Relaxed structures: Hg0.6875Zn0.3125Te/Zn0.125Cd0.125Mg0.75S0.125Te0.875 on CdTe(110)

Each layer is strained to the substrate's lattice, and an alloy is one quasirandom cell.

Bulk Zn0.125Cd0.125Mg0.75S0.125Te0.875, strained in its (110) plane (2 Cd, 12 Mg, 2 S, 14 Te and 2 Zn atoms), relaxed in r2SCAN+rVV10:
32
Lattice="9.232 0 0 0 13.056 0 0 0 8.6996" pbc="T T T"
Te 6.931 4.953 1.114
Mg 4.611 6.528 1.095
S 2.185 11.458 1.148
Zn 0.184 12.914 1.123
Te 2.319 4.887 1.186
Cd 0.031 6.593 1.213
Te 7.036 11.52 1.159
Mg 4.38 12.847 1.156
Mg 2.073 9.792 3.088
Te 0.115 1.623 3.165
Te 4.501 1.682 3.236
Te 4.567 8.31 3.223
Mg 7.114 9.631 3.236
Zn 2.289 3.224 3.264
Mg 6.931 3.173 3.251
S 0.025 8.267 3.259
Mg 0.047 6.696 5.22
Te 2.274 4.911 5.326
Te 6.988 4.964 5.423
Mg 4.606 6.532 5.39
Te 2.288 11.389 5.403
Te 6.946 11.406 5.396
Mg 0.015 13.007 5.398
Mg 4.608 12.979 5.397
Cd 2.304 3.195 7.599
Mg 6.98 3.203 7.642
Te 0.04 8.242 7.601
Te 4.547 8.267 7.623
Te 0.02 1.501 7.709
Te 4.647 1.556 7.662
Mg 6.925 9.791 7.667
Mg 2.257 9.968 7.823

A superlattice of the two layers (4 Cd, 22 Hg, 24 Mg, 4 S, 60 Te and 14 Zn atoms), relaxed in r2SCAN:
128
Lattice="9.232 0 0 0 13.056 0 0 0 35.1596" pbc="T T T"
Hg 9.201 6.523 1.027
Te 2.309 4.925 1.15
Te 6.919 4.856 1.114
Te 2.322 11.395 1.079
Hg 4.654 13.021 1.076
Hg 4.645 6.559 1.205
Hg 9.204 12.995 1.212
Te 6.914 11.292 1.262
Te 9.132 8.262 3.287
Te 4.617 1.596 3.385
Hg 2.303 3.24 3.442
Hg 2.323 9.764 3.405
Hg 6.929 3.235 3.453
Te 4.741 8.233 3.504
Zn 6.949 9.785 3.457
Te 0.002 1.548 3.556
Te 2.435 5.099 5.604
Te 6.826 5.07 5.624
Hg 0.006 6.6 5.582
Zn 4.645 6.646 5.642
Te 7.05 11.336 5.639
Hg 4.647 12.884 5.6
Te 2.199 11.421 5.719
Zn 9.217 12.961 5.655
Te 0.007 1.548 7.747
Te 4.63 8.323 7.733
Te 4.627 1.604 7.812
Hg 6.941 3.227 7.782
Hg 2.311 3.251 7.774
Te 0.023 8.371 7.816
Zn 2.326 9.789 7.818
Zn 6.948 9.771 7.812
Te 6.948 4.922 10.05
Hg 0.002 6.592 10.02
Hg 4.643 6.6 10.017
Te 2.328 11.285 10.011
Hg 4.649 12.911 10.032
Te 2.312 4.95 10.052
Te 6.934 11.219 10.058
Hg 0.001 12.94 10.067
Te 4.632 1.607 12.266
Hg 2.31 3.247 12.327
Te 9.134 8.242 12.323
Zn 6.95 9.761 12.296
Te 0.001 1.55 12.393
Hg 6.936 3.278 12.358
Te 4.757 8.197 12.391
Hg 2.337 9.709 12.398
Te 7.053 11.349 14.439
Te 2.437 5.094 14.515
Hg 4.683 12.935 14.492
Zn 9.218 12.964 14.485
Te 6.815 5.031 14.606
Hg 9.223 6.574 14.629
Zn 4.646 6.678 14.575
Te 2.216 11.467 14.638
Hg 2.307 3.203 16.631
Te 4.591 8.435 16.631
Te 0.047 1.433 16.658
Zn 6.954 9.87 16.671
Te 4.606 1.53 16.781
Hg 6.977 3.13 16.75
Te 0.033 8.448 16.801
Zn 2.271 9.993 16.847
Mg 4.593 6.587 18.765
S 2.185 11.389 18.835
Te 7.022 11.466 18.789
Zn 0.192 12.861 18.796
Te 2.308 4.931 18.917
Te 6.922 5.024 18.893
Mg 4.358 12.762 18.896
Cd 0.028 6.645 18.989
Te 0.106 1.608 20.826
Mg 2.075 9.765 20.797
Te 4.5 1.67 20.925
Te 4.572 8.311 20.935
Mg 7.128 9.623 20.921
Zn 2.288 3.22 20.957
Mg 6.926 3.167 20.952
S 0.024 8.285 21.046
Te 2.255 4.907 23.029
Mg 0.016 6.673 22.958
Te 6.96 4.949 23.131
Mg 4.585 6.526 23.098
Te 2.28 11.401 23.082
Te 6.932 11.426 23.064
Mg 0.012 13.014 23.088
Mg 4.588 12.994 23.098
Cd 2.282 3.196 25.301
Mg 6.942 3.191 25.334
Te 0.021 8.261 25.292
Te 4.541 8.267 25.323
Mg 6.91 9.813 25.342
Te 4.62 1.548 25.364
Te 9.222 1.505 25.396
Mg 2.254 9.968 25.484
Te 6.903 4.942 27.499
Mg 4.594 6.536 27.509
S 2.165 11.453 27.503
Mg 4.354 12.827 27.54
Zn 0.149 12.912 27.508
Te 2.304 4.891 27.582
Cd 0.003 6.59 27.579
Te 7.006 11.508 27.556
Mg 2.065 9.799 29.434
Te 0.102 1.592 29.571
Te 4.495 1.654 29.618
Mg 6.925 3.142 29.618
Zn 2.282 3.192 29.64
S 0.02 8.281 29.612
Te 4.565 8.325 29.63
Mg 7.126 9.644 29.65
Mg 0.02 6.668 31.523
Te 2.254 4.91 31.683
Te 6.972 4.97 31.743
Te 2.273 11.388 31.74
Mg 4.594 6.49 31.752
Te 6.94 11.413 31.845
Mg 4.589 12.969 31.795
Mg 0.011 13.018 31.852
Te 9.228 8.185 33.876
Te 4.65 1.663 33.963
Cd 2.292 3.269 34.014
Mg 6.937 3.288 33.981
Te 4.614 8.16 34.006
Mg 2.308 9.738 33.991
Te 9.194 1.642 34.07
Mg 6.92 9.749 34.082
